Relaxed crystal structures

LaAlTiO5 (C2/m), relaxed in r2SCAN:
{"group": "C2/m", "cell": {"a": 7.753, "b": 7.61, "c": 6.204, "beta": 108.11}, "sites": [["La", "4g", 0, 0.249, 0], ["Al", "4i", 0.3352, 0, 0.3241], ["Ti", "4i", 0.8252, 0, 0.324], ["O", "4i", 0.2659, 0, 0.0038], ["O", "4i", 0.0868, 0, 0.3307], ["O", "4i", 0.5845, 0, 0.3504], ["O", "8j", 0.3224, 0.2492, 0.2861]]}

La2Ti4O11 (C2/m), relaxed in r2SCAN:
{"group": "C2/m", "cell": {"a": 14.378, "b": 3.839, "c": 10.587, "beta": 135.34}, "sites": [["La", "4i", 0.2647, 0, 0.8551], ["Ti", "4i", 0.9555, 0, 0.7861], ["Ti", "4i", 0.4097, 0, 0.5258], ["O", "2a", 0, 0, 0], ["O", "4i", 0.1503, 0, 0.9441], ["O", "4i", 0.9122, 0, 0.5559], ["O", "4i", 0.4543, 0, 0.757], ["O", "4i", 0.5996, 0, 0.6657], ["O", "4i", 0.7756, 0, 0.6701]]}

La2Ti2Ge2O11 (C2/m), relaxed in r2SCAN:
{"group": "C2/m", "cell": {"a": 14.282, "b": 3.813, "c": 10.43, "beta": 135.55}, "sites": [["La", "4i", 0.2617, 0, 0.8494], ["Ti", "4i", 0.9502, 0, 0.7776], ["Ge", "4i", 0.4121, 0, 0.523], ["O", "2a", 0, 0, 0], ["O", "4i", 0.1453, 0, 0.9384], ["O", "4i", 0.91, 0, 0.5454], ["O", "4i", 0.4414, 0, 0.7316], ["O", "4i", 0.5952, 0, 0.6659], ["O", "4i", 0.771, 0, 0.6712]]}

La2Ti2Ge2O11 (C2/m), relaxed in r2SCAN:
{"group": "C2/m", "cell": {"a": 13.989, "b": 3.801, "c": 10.496, "beta": 135.05}, "sites": [["La", "4i", 0.2795, 0, 0.8646], ["Ge", "4i", 0.9599, 0, 0.7906], ["Ti", "4i", 0.4078, 0, 0.5266], ["O", "2a", 0, 0, 0], ["O", "4i", 0.1467, 0, 0.9364], ["O", "4i", 0.9159, 0, 0.5721], ["O", "4i", 0.4572, 0, 0.7676], ["O", "4i", 0.6021, 0, 0.6644], ["O", "4i", 0.7806, 0, 0.6706]]}

La2Ti2Ge2O11 (Cm), relaxed in r2SCAN:
{"group": "Cm", "cell": {"a": 14.111, "b": 3.84, "c": 10.408, "beta": 135.41}, "sites": [["La", "2a", 0.268, 0, 0.853], ["La", "2a", 0.7338, 0, 0.1441], ["Ge", "2a", 0.9573, 0, 0.7795], ["Ge", "2a", 0.4169, 0, 0.5312], ["Ti", "2a", 0.0477, 0, 0.211], ["Ti", "2a", 0.5933, 0, 0.4699], ["O", "2a", 0.0049, 0, 0.9971], ["O", "2a", 0.1446, 0, 0.9325], ["O", "2a", 0.9177, 0, 0.5628], ["O", "2a", 0.45, 0, 0.745], ["O", "2a", 0.5997, 0, 0.6652], ["O", "2a", 0.7811, 0, 0.6725], ["O", "2a", 0.8498, 0, 0.0559], ["O", "2a", 0.0892, 0, 0.4435], ["O", "2a", 0.5439, 0, 0.2361], ["O", "2a", 0.3999, 0, 0.3347], ["O", "2a", 0.2319, 0, 0.3448]]}

La2Mn2Ti2O11 (Cm), relaxed in r2SCAN:
{"group": "Cm", "cell": {"a": 14.084, "b": 3.821, "c": 10.297, "beta": 135.08}, "sites": [["La", "2a", 0.268, 0, 0.853], ["La", "2a", 0.7244, 0, 0.1413], ["Mn", "2a", 0.9547, 0, 0.7777], ["Mn", "2a", 0.4113, 0, 0.5269], ["Ti", "2a", 0.0419, 0, 0.2102], ["Ti", "2a", 0.5894, 0, 0.4726], ["O", "2a", 0.0001, 0, 0.9941], ["O", "2a", 0.1405, 0, 0.9293], ["O", "2a", 0.9112, 0, 0.5542], ["O", "2a", 0.4473, 0, 0.7486], ["O", "2a", 0.5956, 0, 0.6652], ["O", "2a", 0.7753, 0, 0.6681], ["O", "2a", 0.8451, 0, 0.0544], ["O", "2a", 0.0842, 0, 0.4431], ["O", "2a", 0.5384, 0, 0.2325], ["O", "2a", 0.3938, 0, 0.3312], ["O", "2a", 0.2252, 0, 0.3395]]}

NaLaTi2O6 (Imma), relaxed in PBE:
{"group": "Imma", "cell": {"a": 7.072, "b": 7.369, "c": 10.191}, "sites": [["Ti", "4a", 0, 0, 0], ["Ti", "4c", 0.25, 0.25, 0.25], ["La", "4b", 0, 0, 0.5], ["Na", "4d", 0.25, 0.25, 0.75], ["O", "4e", 0, 0.25, 0.9344], ["O", "4e", 0, 0.25, 0.3343], ["O", "16j", 0.2108, 0.0497, 0.1238]]}

NaLaTi2O6 (Pmma), relaxed in PBE:
{"group": "Pmma", "cell": {"a": 7.763, "b": 5.515, "c": 5.527}, "sites": [["Na", "2e", 0.25, 0, 0.4913], ["La", "2f", 0.25, 0.5, 0.9989], ["Ti", "2a", 0, 0, 0], ["Ti", "2d", 0, 0.5, 0.5], ["O", "2e", 0.25, 0, 0.9396], ["O", "2f", 0.25, 0.5, 0.5589], ["O", "8l", 0.0308, 0.2597, 0.2405]]}
